Relaxed point defects in HfSn2O6 (Pmma)

Each is one defect in a periodic cell, named by the atoms that it adds and removes. Nearby atoms may have rearranged, and its site needn't be the most stable one. Unless it was free, the lattice is the bulk crystal's, which may come from another functional.

O in place of one Sn atom (Hf16O97Sn31, charge +1, atomic moments summing to 0.8 μB), loosely relaxed in r2SCAN:
144
Lattice="6.7727 -6.4135 0 6.7727 6.4135 0 0 0 20.3146" pbc="T T T"
O 5.066 -3.224 0.369
O 5.067 -0.005 0.361
O 11.837 -0.002 0.381
O 5.05 3.187 0.369
O 2.994 -1.614 1.647
O 7.145 4.799 1.646
O 7.142 -4.823 1.666
Hf 8.458 -3.219 1.702
Hf 5.071 -1.609 1.688
O 7.143 -1.62 1.668
O 9.77 -1.618 1.67
Hf 1.685 -0.006 1.669
Hf 8.457 -0.011 1.698
O 2.997 1.591 1.667
Hf 5.071 1.589 1.698
O 7.141 1.59 1.699
O 9.772 1.592 1.703
Hf 11.841 1.595 1.715
Hf 8.457 3.188 1.742
Hf 5.069 4.797 1.697
O 5.063 -3.205 3.02
O 5.062 -0.015 3.017
O 11.844 -0.017 3.022
O 5.072 3.2 3.019
O 1.686 -0.011 3.743
O 8.459 -3.21 3.759
O 8.459 -0.006 3.772
O 8.459 3.205 3.786
O 6.39 -4.811 5.068
Sn 8.456 -4.815 5.084
Sn 5.072 -3.207 5.088
O 3.752 -1.603 5.094
O 6.39 -1.605 5.08
Sn 8.457 -1.605 5.1
O 10.527 -1.607 5.09
Sn 5.073 -0.001 5.087
Sn 11.845 -0.002 5.088
O 3.753 1.601 5.081
O 6.391 1.601 5.078
Sn 8.457 1.597 5.113
O 10.526 1.602 5.089
Sn 5.073 3.204 5.088
O 6.391 4.808 5.082
Sn 8.457 4.814 5.106
O 8.455 -3.212 6.396
O 1.682 0.006 6.399
O 8.455 -0.003 6.412
O 8.455 3.208 6.41
O 5.093 -3.198 7.154
O 5.091 0.011 7.155
O 11.868 0.008 7.152
O 5.091 3.212 7.155
Sn 5.089 -4.799 8.462
O 7.161 -4.801 8.486
Sn 8.476 -3.197 8.455
O 3.018 -1.595 8.461
Sn 5.091 -1.591 8.465
O 7.16 -1.595 8.478
O 9.791 -1.595 8.455
Sn 1.704 0.009 8.464
Sn 8.476 0.007 8.474
O 3.019 1.612 8.467
Sn 5.092 1.615 8.471
O 7.161 1.613 8.489
O 9.79 1.611 8.463
Sn 8.477 3.213 8.47
Sn 5.09 4.82 8.463
O 7.162 4.819 8.484
O 5.077 -3.197 9.778
O 5.079 0.013 9.782
O 11.851 0.012 9.774
O 5.085 3.225 9.785
O 8.504 -3.172 10.517
O 1.742 0.018 10.534
O 8.498 0.018 10.538
O 8.508 3.221 10.539
O 6.425 -4.804 11.827
Sn 8.504 -4.763 11.801
Sn 5.101 -3.19 11.833
Sn 1.734 -1.597 11.833
O 6.412 -1.593 11.823
Sn 8.483 -1.579 11.84
Sn 5.116 0.023 11.842
Sn 11.872 0.021 11.83
O 6.418 1.634 11.822
Sn 8.482 1.624 11.844
Sn 5.119 3.24 11.847
O 6.44 4.856 11.825
O 3.783 -1.572 11.879
O 10.564 -1.582 11.881
O 3.794 1.63 11.889
O 10.555 1.618 11.877
O 8.45 -3.193 13.13
O 8.457 0.024 13.149
O 1.568 0.056 13.168
O 8.437 3.236 13.17
O 5.093 -3.219 13.885
O 5.175 0.022 13.89
O 11.958 0.015 13.91
O 5.235 3.303 13.915
O 3.101 -1.72 15.141
Sn 8.576 -3.227 15.184
Sn 5.125 -1.59 15.187
O 7.179 -1.643 15.194
Sn 11.791 -1.556 15.232
O 9.773 -1.544 15.177
Sn 8.391 -0.001 15.203
Sn 5.063 1.633 15.197
O 9.766 1.555 15.208
Sn 11.786 1.606 15.197
O 3.077 1.681 15.184
O 7.153 1.659 15.238
Sn 8.549 3.197 15.23
O 7.055 -4.626 15.511
O 7.254 4.895 15.533
O 1.328 -0.408 15.79
O 5.123 -3.228 16.525
O 5.137 0.001 16.517
O 11.829 0.012 16.543
O 5.133 3.269 16.531
O 1.479 -0.2 17.156
O 8.486 -3.181 17.261
O 8.444 -0.02 17.265
O 8.49 3.185 17.3
O 3.738 1.572 18.529
O 6.395 -4.825 18.594
Hf 8.45 -4.751 18.572
Hf 5.07 -3.221 18.615
O 3.74 -1.615 18.576
O 6.386 -1.623 18.611
Hf 8.454 -1.602 18.591
O 10.525 -1.609 18.605
Hf 5.076 -0.014 18.583
Hf 11.848 -0.014 18.631
O 6.383 1.598 18.605
Hf 8.454 1.554 18.588
O 10.529 1.586 18.605
Hf 5.06 3.195 18.609
Hf 8.452 4.689 18.723
O 6.388 4.782 18.662
O 1.699 0.008 19.829
O 8.46 -3.252 19.89
O 8.458 -0.018 19.92
O 8.458 3.132 19.953

Hf in place of one O atom (Hf17O95Sn32, charge +2), loosely relaxed in r2SCAN:
144
Lattice="6.7727 -6.4135 0 6.7727 6.4135 0 0 0 20.3146" pbc="T T T"
O 5.089 -3.249 0.443
O 5.122 0.021 0.393
O 11.861 0.041 0.444
O 5.122 3.185 0.393
Hf 8.47 -3.206 1.723
O 3.016 -1.6 1.681
Hf 5.087 -1.58 1.713
O 7.159 -1.595 1.681
O 9.789 -1.607 1.681
Hf 1.697 -0.001 1.723
Hf 8.477 0.007 1.709
O 3.014 1.603 1.704
Hf 5.091 1.603 1.716
O 7.163 1.603 1.713
Hf 8.477 3.2 1.709
Hf 5.087 4.787 1.713
O 7.159 4.801 1.68
Hf 5.088 -4.81 1.822
O 7.153 -4.811 1.755
O 9.797 1.604 1.753
O 5.075 -0.007 3.036
O 5.075 3.214 3.036
O 5.082 -3.165 3.055
O 11.854 -0.042 3.055
O 8.455 -3.189 3.781
O 1.683 -0.018 3.781
O 8.462 0 3.779
O 8.461 3.207 3.779
O 6.38 -4.81 5.072
Sn 8.445 -4.811 5.061
Sn 5.067 -3.199 5.089
O 3.744 -1.599 5.118
O 6.383 -1.594 5.12
Sn 8.448 -1.59 5.099
O 10.516 -1.607 5.118
Sn 5.064 0.004 5.084
Sn 11.84 -0.008 5.089
O 3.74 1.603 5.079
O 6.38 1.603 5.09
Sn 8.449 1.604 5.096
O 10.524 1.603 5.087
Sn 5.064 3.203 5.084
O 6.383 4.801 5.12
Sn 8.448 4.797 5.099
O 8.435 -3.219 6.381
O 1.662 0.012 6.381
O 8.442 0.009 6.414
O 8.442 3.198 6.415
O 5.076 -3.204 7.14
O 11.849 -0.003 7.14
O 5.042 0.026 7.151
O 5.042 3.182 7.151
Sn 8.43 -3.191 8.397
O 2.978 -1.605 8.43
Sn 5.043 -1.585 8.417
O 9.751 -1.602 8.429
Sn 11.816 -1.621 8.418
Sn 1.657 -0.015 8.399
Sn 11.814 1.603 8.41
O 7.116 -4.81 8.512
O 7.112 -1.594 8.464
Sn 8.441 0.002 8.467
O 2.957 1.603 8.534
Sn 5.044 1.604 8.472
O 7.12 1.604 8.518
O 9.753 1.603 8.474
Sn 8.44 3.205 8.467
O 7.112 4.801 8.465
O 4.995 -3.198 9.719
O 11.768 -0.008 9.722
O 5.017 -0.007 9.775
O 5.017 3.214 9.776
O 8.456 -3.142 10.467
O 1.684 -0.064 10.47
O 8.484 -0.014 10.546
O 8.484 3.221 10.546
Sn 1.81 1.604 11.542
Sn 4.912 -3.138 11.712
O 6.336 -1.617 11.729
Sn 11.686 -0.068 11.717
O 6.338 4.823 11.73
O 6.324 -4.809 11.751
Sn 5.094 0.007 11.829
O 6.389 1.604 11.791
Sn 8.427 1.604 11.835
Sn 5.094 3.201 11.83
O 10.448 -1.682 11.915
Sn 8.378 -1.613 11.854
O 3.675 -1.524 11.913
O 3.785 1.604 11.865
O 10.492 1.604 11.86
Sn 8.377 4.82 11.854
O 8.216 -3.393 13.097
O 1.444 0.189 13.102
O 8.435 -0.012 13.156
O 8.436 3.219 13.158
Hf 6.59 -4.808 13.801
O 5.311 -3.199 13.761
O 12.082 -0.004 13.763
O 5.211 0.001 13.877
O 5.213 3.205 13.878
O 3.09 -1.576 15.056
O 9.86 -1.635 15.058
O 7.236 -1.666 15.21
Sn 5.172 -1.587 15.179
Sn 8.519 -0.036 15.229
O 3.23 1.602 15.192
Sn 5.243 1.602 15.231
O 7.255 1.603 15.24
Sn 8.519 3.242 15.23
Sn 5.172 4.796 15.176
O 7.237 4.874 15.21
Sn 8.649 -3.25 15.323
Sn 1.881 0.039 15.322
O 9.803 1.603 15.274
Sn 11.72 1.601 15.977
O 5.162 -0.011 16.534
O 5.163 3.219 16.532
O 4.918 -2.9 16.697
O 11.69 -0.309 16.699
O 8.573 -3.194 17.343
O 8.521 -0.06 17.279
O 1.798 -0.012 17.34
O 8.521 3.266 17.279
O 10.611 1.603 18.416
O 6.404 -4.81 18.479
Hf 5.118 0.01 18.627
O 3.797 1.603 18.632
O 6.448 1.603 18.585
Hf 8.507 1.603 18.562
Hf 5.118 3.196 18.627
Hf 1.74 -1.615 18.688
O 6.442 -1.592 18.694
Hf 8.513 -1.592 18.69
Hf 1.728 1.604 18.668
O 6.442 4.798 18.696
Hf 5.119 -3.15 18.753
O 3.792 -1.565 18.779
O 10.565 -1.643 18.779
Hf 11.891 -0.057 18.754
O 8.541 0.057 19.926
O 8.541 3.15 19.924
O 8.427 -3.23 19.96
O 1.655 0.023 19.959

Hf in place of one O atom (Hf17O95Sn32, charge +4), loosely relaxed in r2SCAN:
144
Lattice="6.7727 -6.4135 0 6.7727 6.4135 0 0 0 20.3146" pbc="T T T"
O 5.244 -3.201 0.4
O 5.211 -0.024 0.352
O 12.014 -0.008 0.399
O 5.211 3.228 0.352
O 7.267 -4.812 1.645
O 3.115 1.603 1.626
O 7.272 1.602 1.604
Hf 8.577 -3.199 1.737
O 3.126 -1.609 1.705
O 7.261 -1.599 1.697
O 9.899 -1.601 1.706
Hf 1.806 -0.01 1.737
Hf 5.19 1.602 1.678
O 9.898 1.602 1.655
O 7.261 4.803 1.697
Hf 5.195 -4.811 1.77
Hf 5.193 -1.579 1.761
Hf 8.581 -0.01 1.766
Hf 8.58 3.214 1.766
Hf 5.193 4.783 1.76
O 5.166 -3.208 3.032
O 5.171 0.031 3.018
O 11.938 -0.001 3.032
O 5.172 3.173 3.018
O 8.509 -3.207 3.772
O 1.737 -0.002 3.772
O 8.51 0.013 3.791
O 8.51 3.191 3.791
O 6.419 -4.812 5.098
Sn 5.101 -3.205 5.091
Sn 1.719 -1.606 5.104
O 3.786 -1.6 5.058
O 6.42 -1.598 5.091
Sn 8.491 -1.604 5.104
O 10.558 -1.61 5.057
Sn 5.1 0.007 5.092
Sn 11.873 -0.005 5.091
Sn 1.717 1.602 5.09
O 3.781 1.602 5.067
O 6.423 1.602 5.118
Sn 8.492 1.602 5.14
O 10.559 1.602 5.082
Sn 5.1 3.198 5.093
O 6.42 4.803 5.091
O 8.465 -3.214 6.395
O 1.693 0.004 6.395
O 8.469 -0.011 6.418
O 8.469 3.215 6.418
O 5.042 -3.194 7.145
O 11.814 -0.015 7.145
O 5.025 0.013 7.159
O 5.026 3.191 7.16
Sn 8.392 -3.203 8.424
Sn 5.007 -1.589 8.439
Sn 11.78 -1.621 8.439
Sn 1.62 -0.007 8.425
Sn 11.774 1.602 8.399
O 7.076 -4.812 8.496
O 2.938 -1.601 8.49
O 7.077 -1.605 8.483
O 9.711 -1.61 8.489
Sn 8.398 -0.004 8.461
O 2.924 1.602 8.542
Sn 5.008 1.602 8.473
O 7.084 1.601 8.505
O 9.711 1.602 8.492
Sn 8.397 3.207 8.461
O 7.078 4.809 8.483
O 4.958 -3.218 9.741
O 11.73 0.008 9.742
O 4.966 -0.005 9.795
O 4.967 3.209 9.795
O 8.352 -3.189 10.517
O 1.579 -0.021 10.518
O 8.386 -0.022 10.539
O 8.384 3.225 10.538
Sn 8.46 -4.811 11.667
Sn 4.791 -3.144 11.727
Sn 11.564 -0.065 11.728
O 6.209 -1.645 11.774
Sn 8.251 -1.627 11.82
Sn 4.979 -0.003 11.843
O 6.267 1.601 11.833
Sn 8.3 1.602 11.789
Sn 4.98 3.206 11.844
O 6.21 4.849 11.774
Sn 8.25 4.829 11.819
O 6.225 -4.811 11.894
O 10.326 -1.675 11.948
O 3.552 -1.535 11.945
O 3.674 1.602 11.941
O 10.373 1.602 11.872
O 8.252 -0.032 13.116
O 8.251 3.236 13.117
O 8.066 -3.379 13.189
O 1.296 0.171 13.191
O 5.144 -3.226 13.835
O 11.916 0.016 13.835
Hf 6.32 -4.812 13.921
O 5.12 -0.045 13.907
O 5.122 3.249 13.907
O 9.646 1.601 14.899
O 2.981 -1.622 15.132
O 9.752 -1.592 15.133
Sn 8.328 -0.045 15.136
O 3.113 1.601 15.136
Sn 8.326 3.247 15.137
Sn 5.056 -1.651 15.225
Sn 11.828 -1.559 15.225
Sn 5.111 1.602 15.203
Sn 8.548 -3.257 15.319
O 7.13 -1.669 15.349
Sn 1.782 0.043 15.317
O 7.117 1.6 15.305
O 7.131 4.874 15.348
O 5.072 -0.033 16.527
O 5.076 3.236 16.527
O 5.108 -3.271 16.567
O 11.878 0.06 16.567
Sn 10.577 1.602 16.616
O 8.865 0.178 17.205
O 8.865 3.026 17.204
O 8.671 -3.232 17.342
O 1.898 0.023 17.34
O 6.63 -1.53 18.515
O 6.547 1.602 18.543
O 6.63 4.736 18.517
O 6.606 -4.812 18.618
O 3.983 -1.662 18.624
Hf 1.948 -1.613 18.609
Hf 8.721 -1.596 18.609
O 10.755 -1.549 18.623
Hf 5.21 -0.005 18.61
O 3.934 1.603 18.648
O 10.743 1.603 18.63
Hf 5.21 3.21 18.611
Hf 1.9 1.603 18.724
Hf 5.44 -3.136 18.752
Hf 12.211 -0.074 18.752
Hf 8.503 1.601 18.846
O 8.608 -3.136 19.92
O 1.838 -0.073 19.919
O 8.61 -0.044 19.934
O 8.609 3.248 19.933

Hf in place of one O atom (Hf17O95Sn32, charge +6), loosely relaxed in r2SCAN:
144
Lattice="6.7727 -6.4135 0 6.7727 6.4135 0 0 0 20.3146" pbc="T T T"
O 5.21 -0.027 0.33
O 5.209 3.233 0.329
O 5.264 -3.194 0.38
O 12.038 -0.015 0.38
O 7.282 -4.81 1.606
O 3.129 1.603 1.602
O 7.285 1.603 1.559
O 9.913 1.602 1.629
Hf 8.592 -3.201 1.737
O 3.138 -1.606 1.685
O 7.277 -1.6 1.661
O 9.911 -1.601 1.685
Hf 1.819 -0.007 1.737
Hf 5.204 1.602 1.681
O 7.277 4.805 1.662
Hf 5.21 -4.81 1.765
Hf 5.207 -1.581 1.766
Hf 8.595 -0.008 1.765
Hf 8.595 3.213 1.765
Hf 5.207 4.786 1.767
O 5.179 -3.211 3.022
O 5.189 0.034 3.008
O 11.953 0.002 3.022
O 5.189 3.17 3.008
O 8.504 -3.215 3.763
O 1.731 0.006 3.763
O 8.502 0.01 3.778
O 8.503 3.193 3.778
O 3.78 -1.598 5.043
O 10.554 -1.612 5.043
O 6.412 -4.812 5.115
Sn 5.094 -3.205 5.09
Sn 1.713 -1.599 5.092
O 6.414 -1.6 5.097
Sn 8.485 -1.612 5.093
Sn 5.096 0.006 5.092
Sn 11.867 -0.005 5.09
Sn 1.711 1.601 5.099
O 3.777 1.602 5.063
O 6.418 1.602 5.132
Sn 8.487 1.601 5.121
O 10.553 1.602 5.073
Sn 5.096 3.197 5.091
O 6.414 4.803 5.097
O 8.461 -3.211 6.408
O 1.688 0 6.408
O 8.467 -0.018 6.405
O 8.467 3.22 6.403
O 5.011 -3.189 7.154
O 4.996 0.006 7.169
O 11.785 -0.024 7.154
O 4.998 3.194 7.169
Sn 8.362 -3.213 8.442
Sn 4.978 -1.59 8.445
Sn 11.75 -1.624 8.445
Sn 1.589 -0.001 8.441
Sn 8.368 -0.004 8.432
Sn 11.745 1.6 8.396
Sn 8.368 3.202 8.429
O 7.049 -4.814 8.522
O 7.054 -1.615 8.532
Sn 4.982 1.6 8.469
O 7.054 1.599 8.488
O 9.685 1.599 8.49
O 7.055 4.814 8.535
O 2.902 -1.594 8.556
O 9.675 -1.621 8.553
O 2.893 1.599 8.59
O 4.947 -3.223 9.757
O 4.942 -0.002 9.811
O 11.719 0.008 9.757
O 4.943 3.202 9.811
O 8.347 0.012 10.514
O 8.346 3.18 10.509
O 8.279 -3.227 10.628
O 1.507 0.014 10.632
Sn 4.761 -3.145 11.732
Sn 8.216 -1.567 11.748
Sn 11.531 -0.069 11.73
Sn 8.217 4.759 11.736
Sn 8.397 -4.812 11.823
O 6.185 -1.639 11.827
Sn 4.94 0.003 11.842
Sn 8.273 1.598 11.783
Sn 4.94 3.199 11.842
O 6.187 4.841 11.828
O 6.232 1.601 11.868
O 10.344 1.6 11.877
O 6.189 -4.814 12.01
O 10.277 -1.685 11.958
O 3.504 -1.53 11.956
O 3.615 1.6 12.03
O 8.22 -0.034 13.11
O 8.221 3.234 13.107
O 7.956 -3.473 13.478
O 1.174 0.29 13.499
O 5.115 -3.212 13.81
O 11.879 -0.002 13.804
O 5.038 -0.04 13.923
O 5.04 3.242 13.923
Hf 6.217 -4.82 14.033
O 9.68 1.603 14.876
O 3.111 -1.795 15.104
O 9.885 -1.413 15.112
Sn 8.349 0.017 15.123
Sn 8.347 3.188 15.121
Sn 5.172 -1.672 15.218
O 2.995 1.604 15.175
Sn 5.072 1.602 15.208
Sn 5.172 4.876 15.218
Sn 8.806 -3.041 15.3
Sn 2.035 -0.166 15.306
O 7.088 1.602 15.288
O 7.23 -1.647 15.367
O 7.23 4.853 15.364
O 5.263 -3.353 16.473
O 5.029 -0.04 16.495
O 12.046 0.159 16.457
O 5.035 3.245 16.495
Sn 10.612 1.605 16.605
O 8.906 0.198 17.174
O 8.905 3.009 17.173
O 8.638 -3.237 17.261
O 1.866 0.029 17.264
O 4.009 -1.679 18.538
O 6.653 -1.518 18.476
O 10.783 -1.526 18.53
O 6.565 1.603 18.506
O 6.653 4.727 18.477
O 6.638 -4.809 18.604
Hf 1.968 -1.627 18.609
Hf 8.741 -1.578 18.606
Hf 5.224 -0.003 18.624
O 3.945 1.604 18.574
O 10.787 1.602 18.599
Hf 5.225 3.211 18.624
Hf 1.919 1.604 18.711
Hf 5.474 -3.135 18.758
Hf 12.248 -0.069 18.76
Hf 8.519 1.604 18.836
O 8.648 -3.135 19.866
O 1.872 -0.07 19.867
O 8.639 -0.048 19.905
O 8.638 3.254 19.906

Hf in place of one O atom (Hf17O95Sn32, charge +3, atomic moments summing to 0.8 μB), loosely relaxed in r2SCAN:
144
Lattice="6.7727 -6.4135 0 6.7727 6.4135 0 0 0 20.3146" pbc="T T T"
O 5.108 -3.253 0.436
O 5.141 0.013 0.378
O 11.879 0.046 0.436
O 5.141 3.193 0.378
O 7.181 -4.811 1.719
Hf 8.5 -3.205 1.73
O 3.048 -1.602 1.681
Hf 5.117 -1.575 1.727
O 7.188 -1.593 1.651
O 9.821 -1.605 1.681
Hf 1.728 -0.002 1.729
Hf 8.511 0.008 1.71
O 3.043 1.603 1.692
Hf 5.12 1.603 1.706
O 7.193 1.603 1.669
Hf 8.511 3.199 1.709
Hf 5.117 4.782 1.727
O 7.188 4.799 1.65
Hf 5.118 -4.81 1.841
O 9.83 1.604 1.759
O 5.105 0 3.027
O 5.105 3.206 3.027
O 5.118 -3.163 3.051
O 11.891 -0.044 3.051
O 8.462 -3.191 3.777
O 1.689 -0.016 3.777
O 8.467 -0.001 3.769
O 8.466 3.208 3.769
O 6.385 -4.81 5.075
Sn 8.451 -4.81 5.067
Sn 5.072 -3.198 5.092
O 3.751 -1.598 5.1
O 6.388 -1.593 5.122
Sn 8.455 -1.59 5.097
O 10.523 -1.608 5.1
Sn 5.069 0.006 5.084
Sn 11.845 -0.009 5.092
O 3.746 1.604 5.067
O 6.388 1.603 5.094
Sn 8.457 1.604 5.09
O 10.532 1.603 5.067
Sn 5.07 3.201 5.084
O 6.388 4.8 5.122
Sn 8.455 4.798 5.097
O 8.439 -3.217 6.384
O 1.666 0.011 6.384
O 8.449 0.009 6.409
O 8.45 3.198 6.409
O 5.056 -3.206 7.145
O 11.829 0 7.145
O 5.024 0.024 7.152
O 5.025 3.184 7.153
Sn 8.409 -3.192 8.403
Sn 5.023 -1.586 8.417
O 9.73 -1.603 8.449
Sn 11.796 -1.62 8.417
Sn 1.636 -0.013 8.404
Sn 11.794 1.604 8.415
O 7.096 -4.81 8.517
O 2.957 -1.603 8.45
O 7.093 -1.595 8.468
Sn 8.419 0.003 8.459
Sn 5.025 1.604 8.468
O 7.1 1.604 8.516
O 9.733 1.604 8.493
Sn 8.419 3.205 8.459
O 7.093 4.803 8.469
O 2.937 1.604 8.552
O 4.978 -3.198 9.734
O 11.75 -0.008 9.734
O 4.998 -0.01 9.78
O 4.998 3.217 9.781
O 8.411 -3.149 10.487
O 1.638 -0.057 10.489
O 8.443 -0.021 10.545
O 8.443 3.228 10.546
Sn 1.77 1.604 11.57
Sn 4.86 -3.136 11.725
Sn 11.634 -0.071 11.726
O 6.286 -4.81 11.786
O 6.286 -1.63 11.781
Sn 5.057 0.009 11.825
O 6.351 1.604 11.8
Sn 8.386 1.603 11.817
Sn 5.057 3.198 11.825
O 6.287 4.837 11.782
O 10.405 -1.686 11.941
Sn 8.331 -1.617 11.851
O 3.632 -1.52 11.938
O 3.745 1.604 11.881
O 10.453 1.604 11.873
Sn 8.331 4.824 11.851
O 8.154 -3.401 13.135
O 8.386 -0.012 13.147
O 1.382 0.195 13.139
O 8.387 3.219 13.148
Hf 6.506 -4.808 13.819
O 5.235 -3.238 13.822
O 12.008 0.032 13.823
O 5.16 0.008 13.878
O 5.163 3.198 13.878
O 3.059 -1.595 15.092
O 9.83 -1.615 15.092
O 7.199 -1.659 15.193
Sn 5.138 -1.581 15.162
Sn 8.441 -0.039 15.205
O 3.16 1.602 15.189
Sn 5.177 1.603 15.232
O 7.193 1.602 15.248
O 9.729 1.603 15.179
Sn 8.439 3.244 15.205
Sn 5.137 4.788 15.162
O 7.199 4.867 15.193
Sn 8.599 -3.237 15.333
Sn 1.832 0.027 15.331
Sn 11.458 1.603 16.144
O 5.142 -0.016 16.527
O 5.145 3.222 16.527
O 5.103 -2.931 16.667
O 11.874 -0.277 16.668
O 8.598 -3.195 17.348
O 1.823 -0.012 17.345
O 8.564 -0.047 17.253
O 8.563 3.253 17.253
O 10.703 1.603 18.217
O 6.477 -4.811 18.552
Hf 5.168 0.014 18.625
O 3.855 1.603 18.624
O 6.506 1.602 18.566
Hf 8.538 1.603 18.557
Hf 5.168 3.191 18.625
Hf 1.829 -1.623 18.68
O 3.875 -1.595 18.717
O 6.518 -1.569 18.69
Hf 8.602 -1.583 18.681
O 10.648 -1.614 18.716
Hf 1.797 1.603 18.686
O 6.518 4.776 18.693
Hf 5.255 -3.13 18.782
Hf 12.026 -0.078 18.782
O 1.73 0.002 19.95
O 8.632 0.068 19.906
O 8.632 3.138 19.904
O 8.502 -3.21 19.95

Hf in place of one O atom (Hf17O95Sn32, charge +5, atomic moments summing to 0.7 μB), loosely relaxed in r2SCAN:
144
Lattice="6.7727 -6.4135 0 6.7727 6.4135 0 0 0 20.3146" pbc="T T T"
O 5.211 -0.025 0.343
O 5.211 3.229 0.343
O 5.254 -3.198 0.393
O 12.026 -0.012 0.392
O 7.276 -4.812 1.625
O 3.124 1.602 1.617
O 7.281 1.602 1.581
O 9.907 1.602 1.646
Hf 8.586 -3.201 1.735
O 3.134 -1.608 1.696
O 7.271 -1.6 1.678
O 9.907 -1.602 1.697
Hf 1.814 -0.009 1.735
Hf 5.2 1.602 1.682
O 7.271 4.803 1.678
Hf 5.204 -4.812 1.768
Hf 5.203 -1.581 1.765
Hf 8.591 -0.009 1.767
Hf 8.59 3.213 1.767
Hf 5.202 4.785 1.765
O 5.176 -3.21 3.028
O 5.184 0.032 3.014
O 11.948 0 3.028
O 5.185 3.172 3.014
O 8.506 -3.21 3.766
O 1.734 -0.001 3.766
O 8.506 0.012 3.786
O 8.506 3.191 3.786
O 3.784 -1.599 5.049
O 6.417 -4.811 5.108
Sn 5.099 -3.205 5.092
Sn 1.717 -1.604 5.1
O 6.418 -1.599 5.098
Sn 8.49 -1.607 5.101
O 10.557 -1.611 5.05
Sn 5.099 0.006 5.093
Sn 11.872 -0.005 5.092
Sn 1.715 1.601 5.091
O 3.78 1.602 5.061
O 6.421 1.602 5.129
Sn 8.491 1.601 5.134
O 10.557 1.602 5.076
Sn 5.099 3.197 5.093
O 6.418 4.803 5.097
O 8.464 -3.214 6.4
O 1.692 0.002 6.4
O 8.469 -0.013 6.416
O 8.469 3.216 6.415
O 5.022 -3.193 7.151
O 5.007 0.011 7.165
O 11.796 -0.017 7.151
O 5.008 3.191 7.165
Sn 8.373 -3.206 8.432
Sn 4.988 -1.589 8.442
Sn 11.761 -1.622 8.442
Sn 1.601 -0.006 8.432
Sn 11.757 1.602 8.403
O 7.06 -4.813 8.508
O 2.917 -1.597 8.519
O 7.061 -1.609 8.499
O 9.691 -1.615 8.517
Sn 8.379 -0.005 8.453
Sn 4.991 1.602 8.474
O 7.066 1.601 8.505
O 9.694 1.601 8.502
Sn 8.379 3.206 8.452
O 7.061 4.811 8.501
O 2.905 1.601 8.569
O 4.951 -3.218 9.753
O 4.953 -0.004 9.805
O 11.724 0.007 9.752
O 4.953 3.207 9.805
O 8.365 -0.014 10.535
O 8.364 3.214 10.534
O 8.318 -3.197 10.559
O 1.545 -0.013 10.561
Sn 8.437 -4.81 11.711
Sn 4.776 -3.146 11.735
Sn 11.547 -0.066 11.733
O 6.196 -1.643 11.806
Sn 8.235 -1.605 11.806
Sn 4.961 0 11.844
Sn 8.286 1.6 11.783
Sn 4.961 3.204 11.845
O 6.197 4.847 11.805
Sn 8.235 4.806 11.801
O 6.218 -4.812 11.941
O 6.25 1.602 11.853
O 10.36 1.602 11.881
O 10.305 -1.678 11.959
O 3.532 -1.533 11.957
O 3.648 1.602 11.976
O 8.236 -0.028 13.12
O 8.236 3.232 13.118
O 8.043 -3.398 13.286
O 1.266 0.199 13.294
O 5.142 -3.225 13.831
O 11.911 0.013 13.829
O 5.077 -0.039 13.918
O 5.081 3.243 13.919
Hf 6.298 -4.815 13.959
O 9.662 1.603 14.894
O 3.039 -1.703 15.116
O 9.81 -1.509 15.12
Sn 8.338 -0.011 15.134
O 3.037 1.603 15.134
Sn 8.335 3.216 15.133
Sn 5.104 -1.663 15.225
Sn 11.875 -1.546 15.226
Sn 5.083 1.602 15.207
Sn 8.662 -3.141 15.294
O 7.173 -1.661 15.346
Sn 1.896 -0.07 15.295
O 7.098 1.602 15.302
O 7.173 4.869 15.343
O 5.175 -3.3 16.535
O 5.05 -0.032 16.512
O 11.947 0.094 16.531
O 5.055 3.236 16.512
Sn 10.602 1.605 16.612
O 8.881 0.185 17.191
O 8.881 3.02 17.189
O 8.653 -3.232 17.292
O 1.881 0.022 17.292
O 6.641 -1.523 18.497
O 6.557 1.602 18.528
O 6.642 4.729 18.498
O 6.619 -4.812 18.609
O 3.996 -1.668 18.584
Hf 1.96 -1.621 18.609
Hf 8.732 -1.588 18.608
O 10.769 -1.543 18.581
Hf 5.216 -0.003 18.62
O 3.938 1.603 18.608
O 10.762 1.603 18.617
Hf 5.217 3.208 18.621
Hf 1.906 1.603 18.707
Hf 5.456 -3.134 18.758
Hf 12.227 -0.073 18.758
Hf 8.514 1.601 18.842
O 8.627 -3.141 19.889
O 1.856 -0.068 19.889
O 8.627 -0.048 19.92
O 8.625 3.251 19.92
